Relaxed structures: Fm-3m YSe(100) on F-43m InP(110)

3 cells of YSe(100) on 2 of InP(110), with [011] along [1-10]; the film is strained by +2.5% and −3.4% in the plane and +0.4% along its normal. The learned potential PET-MAD placed the film on the substrate, for up to three pairs of terminations. DFT then relaxed up to 6 Å on each side of the interface, with the rest of the substrate held and the rest of the film rigid, and the same atoms of each slab alone.

The interface (22 In, 22 P, 15 Se and 15 Y atoms), relaxed in r2SCAN+rVV10:
74
Lattice="4.162 0 0 0 11.772 0 0 0 50.4" pbc="T T F"
P 2.079 4.235 7.32
P 2.079 10.121 7.32
In 4.16 5.468 7.981
In 4.16 11.354 7.981
In 2.084 2.93 9.54
In 2.084 8.816 9.54
P 0.002 1.466 9.64
P 0.002 7.352 9.64
P 2.082 4.383 11.674
In 0.002 5.865 11.734
P 2.082 10.269 11.674
In 0.002 11.752 11.734
P 0 1.472 13.78
In 2.081 2.943 13.78
P 0 7.358 13.78
In 2.081 8.829 13.78
In 0 0 15.861
P 2.081 4.415 15.861
In 0 5.886 15.861
P 2.081 10.3 15.861
P 0 1.472 17.942
In 2.081 2.943 17.942
P 0 7.358 17.942
In 2.081 8.829 17.942
In 0 0 20.023
P 2.081 4.415 20.023
In 0 5.886 20.023
P 2.081 10.3 20.023
P 0 1.472 22.104
In 2.081 2.943 22.104
P 0 7.358 22.104
In 2.081 8.829 22.104
In 4.16 5.753 24.09
P 2.078 10.406 24.149
In 4.159 0.109 24.256
P 2.078 4.29 24.276
P 4.157 7.35 26.003
In 2.076 8.78 26.075
P 4.157 1.422 26.488
In 2.076 2.974 26.531
In 4.155 6.229 28.263
P 2.073 9.774 28.449
In 4.154 11.402 28.389
P 2.074 4.639 28.589
Y 2.073 7.588 30.28
Y 2.073 11.408 30.816
Y 2.072 3.787 31.236
Se 4.153 1.772 31.369
Se 4.154 9.437 31.483
Se 4.153 5.748 31.553
Se 2.071 3.68 34.246
Se 2.071 11.524 34.161
Y 4.152 1.72 34.256
Y 4.152 5.642 34.34
Se 2.071 7.605 34.289
Y 4.152 9.558 34.278
Se 4.151 1.723 37.178
Y 2.07 3.685 37.178
Se 4.151 5.647 37.178
Y 2.07 7.609 37.178
Se 4.151 9.571 37.178
Y 2.07 11.533 37.178
Se 2.069 3.682 39.971
Se 2.069 7.606 39.971
Se 2.069 11.53 39.971
Y 4.152 1.718 40.117
Y 4.152 5.642 40.117
Y 4.152 9.566 40.117
Y 2.069 3.683 42.697
Y 2.069 7.607 42.697
Y 2.069 11.531 42.697
Se 4.15 1.722 43.096
Se 4.15 5.646 43.096
Se 4.15 9.57 43.096

The strained slab of Fm-3m YSe(100) alone (15 Se and 15 Y atoms), relaxed in r2SCAN+rVV10:
30
Lattice="4.162 0 0 0 11.772 0 0 0 25.6" pbc="T T F"
Se 4.153 1.718 6.793
Se 4.153 5.643 6.793
Se 4.153 9.567 6.793
Y 2.072 3.68 7.297
Y 2.072 7.605 7.297
Y 2.072 11.528 7.297
Y 4.154 1.718 9.787
Y 4.154 5.642 9.787
Y 4.154 9.566 9.787
Se 2.072 3.68 10.029
Se 2.072 7.604 10.029
Se 2.072 11.528 10.028
Se 4.154 1.72 12.807
Y 2.073 3.682 12.807
Se 4.154 5.644 12.807
Y 2.073 7.606 12.807
Se 4.154 9.568 12.807
Y 2.073 11.53 12.807
Se 2.072 3.679 15.6
Se 2.072 7.603 15.6
Se 2.072 11.527 15.6
Y 4.154 1.715 15.746
Y 4.154 5.639 15.746
Y 4.154 9.563 15.746
Y 2.072 3.68 18.326
Y 2.072 7.604 18.326
Y 2.072 11.528 18.326
Se 4.153 1.719 18.725
Se 4.153 5.643 18.725
Se 4.153 9.567 18.725
